Relaxed structures from a DFT study of the gas-phase protolysis NbI5 + HCOOH → Nb(HCOO)I4 + HI

They can include metastable forms and fragments. Learned potentials proposed many of the starting structures.

A free molecule (1 C, 1 H, 4 I, 1 Nb and 2 O atoms, singlet), relaxed in ωB97X-D3(BJ):
9
pbc="F F F"
Nb 0.088 -0.407 0.742
I 1.947 0.496 2.277
I 1.691 -1.976 -0.67
I -0.978 -2.377 2.024
I -1.749 1.325 1.547
O 0.646 1.187 -0.757
C -0.252 0.762 -1.523
H -0.447 1.22 -2.508
O -0.946 -0.23 -1.131

The reactants' complex (1 C, 2 H, 5 I, 1 Nb and 2 O atoms, singlet), relaxed in ωB97X-D3(BJ):
11
pbc="F F F"
Nb 0.158 -0.978 0.988
I 0.973 -1.785 -1.515
I -0.757 0.232 3.128
I 2.298 0.623 0.942
I 1.224 -2.986 2.169
I -2.182 -2.04 0.402
O -0.791 0.805 -0.089
C -0.636 1.575 -1.027
H -1.275 2.468 -1.132
O 0.245 1.469 -1.979
H 0.743 0.617 -1.887
